Relaxed structures: amorphous SiO2/HfO2 with an oxide layer of 75% Tc and 25% Ti

Each slab has the added oxide between SiO2 below and HfO2 above. Learned potentials melted, quenched and relaxed it. DFT then relaxed only its middle, for up to 12 steps.

A slab (Hf24O121Si24Tc6Ti2), relaxed in r2SCAN:
177
Lattice="10.5 0 0 0 10.5 0 0 0 32" pbc="T T F"
O 0.84 8.941 5.427
O 9.098 7.178 5.67
O 5.346 7.885 5.746
O 3.725 9.862 5.691
O 8.989 4.465 5.932
O 6.382 10.398 5.881
O 1.665 0.791 5.994
O 8.192 1.866 6.087
O 4.191 5.452 6.123
O 6.791 5.821 6.147
Si 2.143 9.735 6.131
O 2.261 3.598 6.159
Si 9.937 8.491 6.206
Si 5.168 9.394 6.314
O 8.937 9.77 6.296
Si 8.383 5.905 6.416
Si 5.375 6.476 6.545
Si 7.77 0.373 6.595
Si 1.586 2.216 6.756
Si 9.028 3.075 6.784
O 0.037 2.566 6.962
Si 2.922 4.879 6.95
O 1.899 6.135 7.189
O 2.336 8.826 7.493
O 10.449 7.977 7.661
O 5.347 9.317 7.943
O 8.534 5.994 8.042
Si 1.474 7.513 7.969
O 2.355 1.893 8.143
O 5.153 6.781 8.142
O 7.542 0.557 8.191
O 8.458 3.424 8.282
O 3.437 4.273 8.381
Si 5.214 8.133 9.057
Si 2.932 2.97 9.196
Si 8.52 4.809 9.152
O 1.551 7.198 9.552
Si 7.301 10.312 9.664
O 6.572 8.806 9.83
O 1.685 3.396 10.13
O 9.834 4.837 10.068
O 7.238 5.02 10.125
O 4.059 8.043 10.114
O 3.96 2.17 10.169
O 8.77 10.113 10.281
O 6.581 0.92 10.637
O 0.142 1.339 10.913
O 0.489 9.113 10.921
Si 1.15 7.652 11.061
Si 10.03 10.359 11.228
Si 1.073 2.584 11.391
O 3.535 10.262 11.366
Si 3.679 1.36 11.577
Si 3.75 8.681 11.571
Si 7.168 4.827 11.741
Si 10.063 5.07 11.662
O 0.321 6.482 11.805
O 6.791 3.287 11.986
O 2.43 7.896 12.024
Si 6.46 1.707 12.058
O 2.312 1.943 12.221
O 0.297 3.73 12.232
O 8.617 5.162 12.38
O 6.134 5.924 12.364
O 4.926 1.607 12.557
O 4.941 8.312 12.574
O 9.694 10.326 12.808
Si 6.078 7.336 13.147
O 7.38 1.012 13.184
O 7.438 8.209 13.368
Si 8.705 0.455 13.897
O 9.421 1.652 14.702
O 5.866 7.185 14.787
O 8.347 9.815 15.02
O 0.017 4.318 15.061
O 7.322 3.754 15.339
Tc 7.198 8.397 15.348
O 1.687 2.174 15.37
Tc 0.129 2.74 15.619
O 8.148 7.406 16.261
O 4.804 3.858 16.379
O 6.159 9.32 16.358
O 6.284 1.482 16.638
Tc 6.34 3.235 16.607
O 0.342 6.833 16.831
O 10.277 2.712 17.258
O 0.509 9.491 17.385
O 2.283 4.625 17.586
Tc 0.716 7.947 18.022
O 6.988 3.777 18.146
O 2.855 2.029 18.159
Hf 6.685 0.054 18.281
O 2.378 7.7 18.573
O 7.406 8.801 18.715
O 8.101 1.296 18.803
Tc 2.785 3.58 18.799
O 4.382 4.044 19.401
O 4.919 7.517 19.411
O 10.189 7.715 19.387
O 5.38 0.49 19.573
Ti 7.976 2.89 19.665
O 9.277 4.049 19.849
O 1.629 3.637 20.098
Hf 6.726 7.716 20.205
O 0.277 0.266 20.305
Ti 3.365 7.624 20.276
O 6.684 2.901 21.034
O 8.355 6.815 21.034
O 3.396 5.954 21.076
O 1.644 8.279 21.166
O 9.063 2.03 21.318
O 6.163 5.819 21.279
O 3.908 9.178 21.296
O 6.604 9.33 21.383
O 4.102 2.29 21.503
Hf 4.928 4.279 21.478
O 0.633 5.727 21.509
Hf 4.949 0.374 21.566
Hf 10.406 3.877 21.568
Hf 10.235 7.511 21.633
O 9.334 9.407 21.632
Tc 10.182 0.579 21.84
O 0.931 2.096 22.012
O 8.781 4.182 22.773
Hf 7.562 2.436 22.891
Hf 2.285 5.896 22.905
Hf 7.497 5.943 22.858
Hf 2.521 9.04 22.913
Hf 2.679 2.423 22.993
O 3.593 4.262 23.018
Hf 7.756 9.159 23.035
O 3.356 0.477 23.053
O 8.743 0.629 23.216
O 6.181 0.766 23.193
O 0.755 10.495 23.168
O 6.226 4.051 23.313
O 3.493 7.433 23.346
O 8.903 7.477 23.291
O 1.1 4.081 23.384
O 0.93 7.577 23.405
O 6.383 7.593 23.41
O 2.109 2.31 25.029
O 7.358 2.321 25.021
O 2.111 5.816 25.028
O 7.361 5.807 25.021
O 2.107 9.312 25.029
O 7.355 9.309 25.02
O 4.831 2.314 25.215
O 10.083 2.314 25.215
O 4.834 5.812 25.213
O 10.086 5.815 25.22
O 4.83 9.314 25.216
O 10.081 9.314 25.215
Hf 0.701 0.563 25.511
Hf 5.947 0.564 25.504
Hf 0.703 4.063 25.511
Hf 5.954 4.063 25.506
Hf 0.702 7.564 25.513
Hf 5.95 7.563 25.503
Hf 3.369 2.312 26.611
Hf 8.616 2.313 26.605
Hf 3.371 5.811 26.609
Hf 8.615 5.811 26.607
Hf 3.365 9.312 26.612
Hf 8.614 9.312 26.604
O 2.074 0.562 26.983
O 4.517 0.563 27.036
O 7.324 0.565 26.969
O 9.764 0.563 27.033
O 2.08 4.065 26.981
O 4.521 4.062 27.034
O 7.327 4.065 26.982
O 9.768 4.061 27.035
O 2.077 7.565 26.985
O 4.519 7.562 27.032
O 7.325 7.56 26.973
O 9.766 7.564 27.036

A slab (Hf24O121Si24Tc6Ti2), relaxed in r2SCAN:
177
Lattice="10.5 0 0 0 10.5 0 0 0 32" pbc="T T F"
O 9.739 0.756 5.391
O 1.187 9.284 5.521
O 9.006 8.667 5.719
O 8.738 3.546 5.818
O 8.251 6.157 5.802
Si 10.173 9.781 5.977
O 3.973 8.956 6.12
O 6.047 0.08 6.236
O 2.245 6.961 6.178
Si 9.345 2.083 6.302
O 5.645 2.652 6.327
O 3.972 4.904 6.327
O 6.487 8.022 6.389
Si 2.411 8.58 6.392
Si 8.047 7.609 6.516
Si 8.325 4.835 6.739
O 3.032 2.526 6.845
Si 5.438 9.182 6.795
Si 6.451 1.424 7.04
O 0.265 2.458 6.968
Si 4.377 3.445 6.959
Si 2.793 5.747 7.106
O 8.058 1.578 7.162
Si 1.647 2.975 7.6
O 1.712 4.614 7.578
O 6.914 4.845 7.586
O 10.213 9.863 7.598
O 9.506 5.06 7.852
O 2.159 9.079 7.928
O 8.411 7.379 8.125
O 3.34 6.514 8.418
O 5.422 9.258 8.438
O 4.755 3.789 8.519
O 0.404 7.352 8.521
Si 0.667 8.96 8.542
O 5.941 1.275 8.572
Si 9.608 6.411 8.75
O 1.731 2.239 9.029
Si 6.05 4.673 8.967
Si 6.016 10.396 9.441
O 7.202 3.904 9.808
O 5.323 5.836 9.893
Si 3.759 6.399 9.98
O 0.571 9.447 10.026
O 7.539 10.127 10.02
O 9.089 6.142 10.226
O 5.062 0.073 10.724
Si 1.91 2.362 10.655
O 2.678 5.487 10.823
O 3.654 7.814 10.772
O 0.957 3.596 11.126
O 8.275 1.834 11.239
O 3.406 2.705 11.231
Si 7.501 3.251 11.246
Si 8.141 0.22 11.442
O 1.369 1.026 11.376
Si 0.705 10.064 11.486
O 6.033 3.062 11.835
Si 1.504 4.945 11.83
Si 9.146 5.74 11.766
O 9.612 10.17 11.934
O 8.451 4.31 12.05
O 0.21 5.89 12.11
Si 3.222 8.299 12.284
O 1.774 9.103 12.285
Si 5.325 10.459 12.333
Si 4.562 2.739 12.394
O 6.953 10.373 12.526
O 8.261 6.833 12.633
O 4.462 9.193 12.837
O 4.672 1.26 13.023
O 2.017 4.677 13.339
O 3.186 7.013 13.269
O 4.382 3.892 13.51
O 5.713 6.129 14.016
Ti 3.501 5.38 14.059
Tc 7.278 6.81 14.198
O 7.135 8.382 14.71
O 2.928 1.358 15.291
O 8.161 5.968 15.332
O 5.302 10.49 15.38
O 3.169 5.298 15.921
Tc 3.803 0.176 16.118
O 2.993 9.186 16.07
O 7.127 3.63 16.39
O 7.716 10.496 16.509
O 5.683 5.861 16.977
O 1.393 3.526 17.282
O 0.892 6.178 17.284
O 1.132 0.394 17.353
Tc 2.106 5.033 17.363
Tc 6.132 4.341 17.543
O 4.096 0.69 17.829
O 4.684 3.389 17.834
Tc 7.662 0.374 18.129
O 6.626 1.738 18.424
O 9.249 0.78 18.581
Tc 1.097 10.092 18.815
O 2.882 5.201 18.91
O 10.352 8.915 18.915
O 6.937 9.55 19.025
O 6.937 4.55 19.073
O 2.65 9.345 19.068
Ti 4.643 1.824 19.273
O 3.257 2.597 19.942
O 0.896 0.542 20.293
O 4.784 0.27 20.623
O 5.627 2.617 20.735
O 1.131 5.645 20.907
O 8.258 0.254 21.036
Hf 2.824 4.42 21.031
O 4.78 5.188 21.043
O 8.39 5.564 21.002
O 4.845 8.189 21.008
O 8.293 8.276 21.016
O 1.106 3.146 21.08
O 8.425 3.054 21.081
Hf 6.7 4.337 21.224
O 1.305 8.555 21.183
Hf 3.213 9.39 21.213
Hf 6.581 9.516 21.23
Hf 9.904 9.511 21.3
Hf 10.007 4.401 21.477
O 2.953 0.526 22.383
Hf 4.842 1.715 22.398
Hf 8.275 1.675 22.496
Hf 1.311 1.779 22.503
Hf 4.795 6.76 22.496
Hf 8.277 6.922 22.528
Hf 1.275 6.967 22.504
O 10.178 0.551 22.609
O 2.958 5.797 22.634
O 6.429 0.489 22.676
O 6.571 5.766 22.738
O 3.142 3.076 22.8
O 10.065 5.814 22.915
O 3.132 8.291 22.942
O 6.574 8.302 22.929
O 6.553 3.061 22.966
O 10.036 3.056 23.042
O 9.987 8.34 22.953
O 1.293 1.914 24.616
O 4.818 1.915 24.618
O 8.306 1.913 24.621
O 1.308 7.165 24.614
O 4.828 7.167 24.611
O 8.318 7.164 24.616
O 1.31 4.44 24.814
O 4.816 4.442 24.814
O 8.312 4.443 24.82
O 1.309 9.693 24.807
O 4.813 9.694 24.805
O 8.312 9.694 24.814
Hf 3.06 3.334 25.098
Hf 6.563 3.329 25.107
Hf 10.057 3.328 25.104
Hf 3.062 8.584 25.091
Hf 6.564 8.579 25.095
Hf 10.059 8.579 25.097
Hf 1.305 0.666 26.199
Hf 4.81 0.665 26.199
Hf 8.308 0.666 26.206
Hf 1.314 5.918 26.2
Hf 4.819 5.92 26.199
Hf 8.316 5.92 26.206
O 3.052 1.964 26.566
O 6.557 1.962 26.584
O 10.051 1.963 26.582
O 3.064 4.778 26.623
O 6.563 4.774 26.631
O 10.067 4.772 26.628
O 3.069 7.218 26.563
O 6.569 7.216 26.574
O 10.064 7.215 26.577
O 3.059 10.025 26.617
O 6.555 10.019 26.622
O 10.06 10.02 26.624

A slab (Hf24O121Si24Tc6Ti2), relaxed in r2SCAN:
177
Lattice="10.5 0 0 0 10.5 0 0 0 31" pbc="T T F"
O 0.157 7.94 5.048
O 8.508 2.124 5.08
O 2.84 7.321 5.131
O 8 7.351 5.091
O 0.565 1.267 5.235
O 2.162 9.77 5.245
O 5.884 2.443 5.32
O 5.411 6.386 5.295
O 7.429 4.682 5.449
O 9.048 9.944 5.446
O 3.276 1.653 5.451
Si 1.643 8.293 5.628
Si 9.534 1 5.713
Si 9.2 8.319 5.697
Si 7.337 3.072 5.754
Si 6.974 6.236 5.767
Si 1.981 0.748 5.86
Si 3.934 6.487 5.99
O 3.195 5.057 6.215
Si 4.66 1.943 6.27
O 4.979 0.571 7.085
O 1.437 8.235 7.225
O 9.583 1.3 7.317
O 9.196 7.953 7.3
O 7.467 2.858 7.362
O 4.41 3.12 7.359
O 7.012 6.582 7.368
O 4.149 7.168 7.431
O 1.915 0.639 7.506
Si 3.121 4.091 7.503
O 1.792 3.168 7.635
O 7.395 0.229 7.932
Si 8.22 1.629 8.12
Si 5.835 0.018 8.338
Si 8.152 7.243 8.328
Si 1.863 1.843 8.597
O 5.357 9.024 8.71
Si 1.41 8.29 8.808
O 3.129 4.949 8.853
Si 4.303 7.813 8.892
O 8.659 6.021 9.273
O 2.922 8.522 9.348
O 0.903 6.854 9.379
O 7.701 8.392 9.382
O 3.203 1.892 9.544
O 0.459 9.394 9.524
O 8.471 2.146 9.605
O 5.769 0.946 9.655
O 0.672 1.806 9.677
O 4.623 6.632 10.017
Si 3.627 5.338 10.33
Si 8.61 5.774 10.885
O 4.185 3.946 10.997
Si 0.974 6.582 10.984
Si 7.703 8.608 10.994
Si 3.565 2.413 11.059
Si 8.378 2.696 11.12
Si 0.176 9.37 11.139
Si 6.043 0.772 11.237
O 8.009 4.291 11.205
Si 0.718 1.761 11.309
O 2.374 5.817 11.266
O 10.154 5.752 11.412
O 9.085 9.33 11.421
O 7.758 7.04 11.542
O 6.52 9.681 11.458
O 0.907 8.037 11.73
O 0.758 0.215 11.799
O 4.611 1.376 11.799
O 7.207 1.777 11.784
O 2.107 2.453 11.819
O 9.84 2.464 11.805
O 10.322 4.668 14.088
O 5.417 4.814 14.102
O 7.863 5.954 14.36
O 7.577 3.315 14.602
Tc 6.833 4.769 14.99
O 10.225 7.097 15.309
O 4.275 2.255 15.43
Tc 10.271 5.45 15.558
O 3.617 6.979 15.618
O 0.488 0.568 15.658
O 1.246 5.045 16.385
O 6.16 6.102 16.438
O 5.417 8.814 16.437
O 8.926 4.793 16.609
O 6.171 3.627 16.739
Tc 4.847 7.269 16.714
Tc 4.578 2.946 16.918
O 2.244 2.244 17.047
O 7.91 9.892 17.004
Tc 1.405 0.717 17.053
O 2.515 9.958 17.151
O 3.679 4.42 17.354
O 10.182 8.69 17.781
O 4.585 1.812 18.202
O 4.201 7.164 18.335
Tc 8.611 9.058 18.262
Hf 1.883 4.673 18.419
O 0.333 0.797 18.466
O 7.773 2.297 18.499
Hf 8.919 3.818 18.47
O 7.68 7.601 18.527
O 0.365 3.421 18.61
O 0.597 6.193 18.739
O 8.601 10.174 19.685
O 8.583 5.142 19.883
O 2.479 3.161 20.015
O 2.681 5.634 20.025
O 5.793 0.483 20.161
O 2.46 0.61 20.175
O 5.924 5.808 20.21
Hf 0.796 1.876 20.251
O 5.802 3.025 20.331
Ti 0.707 7.02 20.337
O 2.276 8.161 20.275
Hf 7.416 1.724 20.403
O 9.345 2.677 20.429
O 9.454 7.772 20.406
O 5.929 8.198 20.358
Hf 4.167 1.681 20.54
Hf 4.187 7.03 20.522
Ti 7.447 6.889 20.608
O 0.367 0.272 21.469
O 0.531 5.543 21.521
Hf 9.281 4.322 21.703
Hf 2.422 4.417 21.724
Hf 5.878 4.444 21.746
Hf 9.329 9.438 21.697
Hf 2.289 9.651 21.676
Hf 5.89 9.668 21.734
O 7.69 0.275 21.916
O 4.111 0.291 22.014
O 4.133 5.595 22.025
O 0.749 3.051 22.09
O 7.634 5.65 22.058
O 7.596 8.216 22.143
O 4.061 8.303 22.141
O 4.016 3.027 22.154
O 7.566 3.07 22.156
O 0.632 8.339 22.217
O 2.352 4.182 23.833
O 5.85 4.189 23.83
O 9.351 4.183 23.828
O 2.353 9.431 23.832
O 5.851 9.438 23.828
O 9.348 9.434 23.829
O 2.35 1.653 24.024
O 5.85 1.661 24.023
O 9.351 1.656 24.025
O 2.35 6.903 24.026
O 5.85 6.911 24.029
O 9.351 6.906 24.019
Hf 0.602 2.77 24.314
Hf 4.1 2.774 24.314
Hf 7.601 2.775 24.311
Hf 0.601 8.02 24.311
Hf 4.099 8.023 24.316
Hf 7.601 8.025 24.312
Hf 2.35 0.184 25.416
Hf 5.85 0.188 25.413
Hf 9.349 0.185 25.414
Hf 2.35 5.434 25.418
Hf 5.85 5.437 25.417
Hf 9.35 5.436 25.412
O 0.6 1.332 25.843
O 4.099 1.333 25.84
O 7.599 1.335 25.838
O 0.6 4.14 25.785
O 4.101 4.142 25.789
O 7.601 4.142 25.785
O 0.597 6.583 25.84
O 4.098 6.583 25.844
O 7.603 6.585 25.839
O 0.599 9.39 25.783
O 4.101 9.392 25.789
O 7.601 9.393 25.787

A slab (Hf24O121Si24Tc6Ti2), relaxed in r2SCAN:
177
Lattice="10.5 0 0 0 10.5 0 0 0 32" pbc="T T F"
O 2.934 7.616 5.327
O 2.021 5.082 5.48
O 2.283 10.496 5.695
O 10.009 3.853 5.846
O 4.697 5.555 5.885
Si 3.159 6.142 6.011
O 1.854 2.555 6.1
O 7.084 4.106 6.101
Si 2.674 8.983 6.209
Si 1.091 3.98 6.279
O 6.705 0.15 6.459
Si 2.622 1.268 6.679
O 4.266 1.364 6.667
Si 8.585 3.684 6.692
O 9.384 10.019 6.656
Si 6.032 5.204 6.775
O 4.204 9.258 6.786
O 8.49 2.088 7.036
O 6.965 6.523 7.028
O 1.292 8.655 7.04
Si 5.177 0.056 7.066
Si 8.154 0.487 7.187
O 9.471 7.399 7.259
Si 10.236 8.835 7.452
O 2.877 6.383 7.598
O 1.141 4.42 7.845
O 8.774 4.814 7.873
Si 8.352 6.4 7.891
O 2.164 1.002 8.239
O 5.543 4.683 8.249
O 5.476 10.496 8.629
Si 2.068 5.465 8.661
O 8.065 0.122 8.765
O 10.206 9.215 9.032
O 7.51 2.628 9.24
O 8.06 7.024 9.333
O 3.189 4.63 9.473
O 1.087 6.282 9.632
Si 4.785 4.77 9.704
Si 2.297 0.937 9.878
Si 9.082 10.05 9.89
Si 5.166 10.392 10.181
O 3.811 0.754 10.373
O 9.974 3.549 10.354
O 1.786 2.369 10.472
Tc 8.178 3.458 10.518
O 7.529 4.988 10.484
O 4.971 6.187 10.476
O 5.21 3.464 10.594
O 5.196 8.847 10.632
O 1.618 10.122 10.55
O 9.459 0.812 10.872
Si 8.31 7.37 10.893
O 8.527 8.973 10.943
O 6.19 0.856 10.985
Si 0.682 6.307 11.213
Si 0.771 3.253 11.371
O 9.581 6.503 11.415
Si 5.423 7.427 11.433
Si 5.789 2.316 11.575
O 1.363 7.671 11.737
O 1.137 4.8 11.772
O 6.984 7.182 11.78
O 7.356 2.81 11.99
Si 1.522 9.27 11.958
Si 9.935 0.838 12.476
O 0.256 2.271 12.545
O 0.29 9.989 12.718
O 4.603 7.546 12.814
O 4.892 2.145 12.869
O 2.8 9.458 12.882
O 8.808 0.857 13.593
O 5.122 10.036 13.577
O 5.975 4.956 13.706
Si 4.04 8.805 13.701
Si 5.026 1.064 14.075
O 0.515 6.612 14.305
O 9.675 4.268 14.741
O 3.618 1.355 14.878
O 6.33 1.357 14.938
O 3.502 5.405 14.869
Tc 5.135 5.098 15.17
O 3.772 8.45 15.216
Ti 7.998 0.739 15.25
Tc 9.897 5.843 15.311
O 8.382 6.754 15.251
O 7.884 9.584 15.835
O 5.228 3.614 15.986
O 5.748 6.457 16.166
O 8.598 1.897 16.521
Tc 3.356 1.603 16.674
Hf 7.309 7.881 16.728
O 10.468 5.84 16.937
O 2.129 0.559 17.083
O 2.847 3.128 17.113
O 7.767 4.457 17.082
O 1.655 7.899 17.212
Hf 3.578 7.908 17.178
O 4.839 1.093 17.401
O 5.652 8.661 17.56
Tc 8.365 3.104 17.912
O 8.614 7.452 18.025
O 9.97 3.296 18.366
O 3.684 6.222 18.362
Hf 0.184 7.662 18.527
O 3.481 9.309 18.578
O 5.438 4.31 18.869
O 7.45 2.017 18.961
O 10.091 9.397 19.013
Hf 5.401 10.153 18.999
O 7.258 9.961 19.395
Tc 4.276 5.158 19.704
O 2.793 4.115 19.79
O 7.869 4.261 19.758
O 4.125 1.035 19.877
O 1.706 7.94 20.151
O 9.97 7.029 20.392
Hf 8.732 9.256 20.459
Hf 2.839 9.551 20.512
O 5 6.463 20.629
O 9.291 0.789 20.771
O 4.863 9.227 20.835
O 1.77 0.677 20.923
O 9.997 4.069 20.908
Hf 3.239 2.4 20.962
Hf 8.339 2.533 20.96
Hf 8.512 5.719 20.973
O 7.5 7.529 21.003
O 4.587 4.064 21.429
O 6.908 1.83 22.046
Hf 0.833 7.515 22
O 10.247 9.247 22.013
Hf 5.849 7.961 22.129
O 1.928 5.705 22.219
Hf 0.202 0.751 22.269
Ti 0.629 4.373 22.282
O 1.667 2.678 22.355
O 2.587 8.836 22.439
O 7.348 5.062 22.533
O 7.014 9.698 22.471
O 4.126 1.839 22.599
O 9.527 2.434 22.715
O 9.849 5.892 22.679
Hf 5.689 0.658 23.331
Hf 5.519 4.401 23.304
O 4.697 6.403 23.353
O 7.07 7.541 23.778
O 1.496 0.387 23.983
O 5.024 9.079 23.985
O 9.507 0.363 24.107
O 1.132 4.243 24.109
O 1.35 7.503 24.123
Hf 2.708 2.251 24.245
O 6.351 2.815 24.197
Hf 8.313 2.108 24.398
O 3.756 4.069 24.398
Hf 2.65 5.864 24.423
Hf 8.347 5.931 24.363
O 9.393 7.721 24.361
Hf 2.939 9.288 24.432
O 9.002 4.027 24.602
O 3.935 0.712 24.67
O 7.006 0.524 24.766
Hf 8.009 9.231 24.768
O 6.437 5.444 25.143
Hf 5.564 7.308 25.222
O 3.569 7.454 25.483
Hf 0.315 0.461 25.696
Hf 0.139 4.076 25.803
Hf 0.253 7.614 25.822
O 1.527 2.293 25.908
O 9.523 2.111 26.09
O 1.519 5.718 26.131
O 9.543 5.902 26.143
O 1.608 9.339 26.062
O 6.84 8.434 26.173
O 9.581 9.371 26.247

A slab (Hf24O121Si24Tc6Ti2), relaxed in r2SCAN:
177
Lattice="10.5 0 0 0 10.5 0 0 0 32" pbc="T T F"
O 0.076 7.246 5.329
O 2.615 6.814 5.505
O 3.907 4.44 5.91
O 7.717 6.801 5.858
O 5.443 2.107 5.996
O 6.523 4.466 6.047
O 1.752 9.341 5.971
O 5.176 6.732 6.147
Si 1.427 7.761 6.081
O 3.986 0.092 6.155
Si 3.738 6.014 6.338
Si 9.23 7.217 6.258
O 6.92 10.473 6.341
O 9.103 8.836 6.444
Si 5.208 3.607 6.473
Si 6.545 5.991 6.614
Si 5.449 0.635 6.675
Si 2.524 10.424 6.903
O 1.488 1.186 7.128
Si 8.323 10.082 7.112
O 9.348 0.839 7.314
O 10.342 3.313 7.343
O 9.539 5.99 7.302
O 1.266 7.563 7.697
Si 0.108 1.765 7.823
O 3.376 6.123 7.923
O 5.057 3.62 8.089
Si 10.142 4.735 8.123
O 5.37 0.556 8.294
O 6.45 5.825 8.265
O 2.964 9.984 8.421
O 7.96 9.428 8.538
O 1.083 5.178 8.733
Si 2.001 6.512 8.694
Si 5.653 4.68 9.152
Si 4.172 0.146 9.3
O 9.125 4.473 9.358
O 0.206 1.796 9.466
O 3.667 1.494 10.038
O 2.221 7.165 10.147
Si 8.256 9.597 10.075
O 6.623 3.861 10.15
O 4.455 5.168 10.159
O 7.968 0.662 10.403
O 4.681 9.625 10.447
O 9.695 9.046 10.679
Si 9.5 4.846 10.889
O 9.738 6.43 10.919
O 7.185 8.725 10.904
Si 0.319 2.269 11.034
O 0.289 3.898 11.217
Si 3.248 1.739 11.581
O 1.644 1.641 11.693
Si 6.868 3.908 11.749
Si 4.158 4.777 11.717
Si 2.339 7.253 11.766
Si 9.851 7.801 11.758
Si 8.098 1.233 11.916
O 9.607 1.771 11.989
O 3.645 3.257 11.96
O 8.314 4.587 11.96
Si 4.443 9.535 12.056
O 6.999 2.372 12.268
O 3.051 5.849 12.258
O 3.288 8.443 12.284
O 5.648 4.754 12.428
O 0.864 7.663 12.364
O 3.942 0.546 12.477
Si 7.324 8.978 12.504
O 8.607 7.981 12.859
O 5.742 8.998 12.927
O 7.865 10.467 12.901
O 6.695 4.249 15.444
O 0.373 7.273 15.815
O 5.551 1.926 16.157
O 1.469 0.181 16.525
O 0.856 4.655 16.547
Tc 6.424 3.239 16.761
O 9.341 10.147 16.769
Tc 0.03 6.06 16.948
O 8.878 5.701 16.956
O 7.994 2.677 17.376
Tc 0.203 0.176 17.604
O 5.37 4.091 17.927
O 0.062 1.905 18.151
O 0.54 6.618 18.619
O 2.647 3.978 18.849
O 0.588 9.52 18.887
O 3.447 0.772 18.95
Ti 8.929 2.426 19.055
O 5.663 6.593 19.206
O 8.661 0.674 19.346
O 8.534 7.883 19.449
O 5.645 9.654 19.412
O 5.936 1.897 19.454
O 10.29 4.086 19.611
O 7.65 4.177 19.59
Tc 4.851 0.629 19.848
Hf 5.764 4.793 19.852
Tc 1.518 3.776 20.083
Hf 10.343 7.824 20.127
Hf 6.775 7.855 20.245
O 1.641 2.186 20.622
O 2.038 7.708 20.679
O 8.823 2.513 20.976
O 4.718 7.979 21.209
Hf 8.734 4.621 21.288
Hf 8.765 0.518 21.386
O 4.605 4.307 21.415
O 2.047 4.805 21.386
O 7.145 6.143 21.402
O 9.961 6.345 21.481
O 7.341 9.413 21.547
O 10.119 9.395 21.478
O 4.463 0.768 21.568
Tc 3.185 7.869 21.948
O 10.281 4.061 22.619
O 3.05 9.431 22.644
O 10.285 1.065 22.715
O 7.329 4.079 22.677
O 7.343 1.047 22.798
O 3.414 6.511 22.962
Hf 3.679 4.248 23.169
O 1.001 7.783 23.249
O 2.39 2.574 23.27
O 6.401 7.654 23.394
Hf 0.241 9.608 23.42
Hf 0.177 5.983 23.46
Ti 6.925 5.952 23.494
Hf 6.947 9.526 23.515
Hf 3.601 0.982 23.618
O 4.897 2.599 23.762
Hf 0.248 2.609 23.881
Hf 7.014 2.591 23.951
O 5.385 5.102 24.147
O 8.747 5.79 24.066
O 1.782 0.128 24.238
O 1.745 4.899 24.176
O 8.86 9.691 24.15
O 5.263 10.354 24.186
O 8.89 2.784 24.517
O 0.069 1.219 25.809
O 3.559 1.219 25.808
O 7.065 1.214 25.806
O 0.072 6.466 25.79
O 3.555 6.467 25.791
O 7.065 6.461 25.787
O 0.067 3.937 26.001
O 3.567 3.938 26.002
O 7.066 3.932 25.992
O 0.07 9.191 25.991
O 3.565 9.191 25.991
O 7.067 9.187 25.985
Hf 5.317 5.049 26.275
Hf 8.817 5.048 26.275
Hf 1.816 5.054 26.28
Hf 1.817 10.31 26.289
Hf 5.317 10.305 26.284
Hf 8.818 10.304 26.284
Hf 0.067 2.467 27.396
Hf 3.567 2.468 27.395
Hf 7.067 2.465 27.392
Hf 0.069 7.714 27.376
Hf 3.565 7.716 27.377
Hf 7.067 7.713 27.371
O 5.315 6.42 27.742
O 8.818 6.417 27.743
O 1.816 1.172 27.771
O 5.317 1.169 27.761
O 8.817 1.167 27.764
O 1.817 3.617 27.814
O 5.32 3.614 27.814
O 8.813 3.612 27.813
O 1.815 6.422 27.755
O 1.817 8.864 27.808
O 5.319 8.86 27.803
O 8.816 8.858 27.801
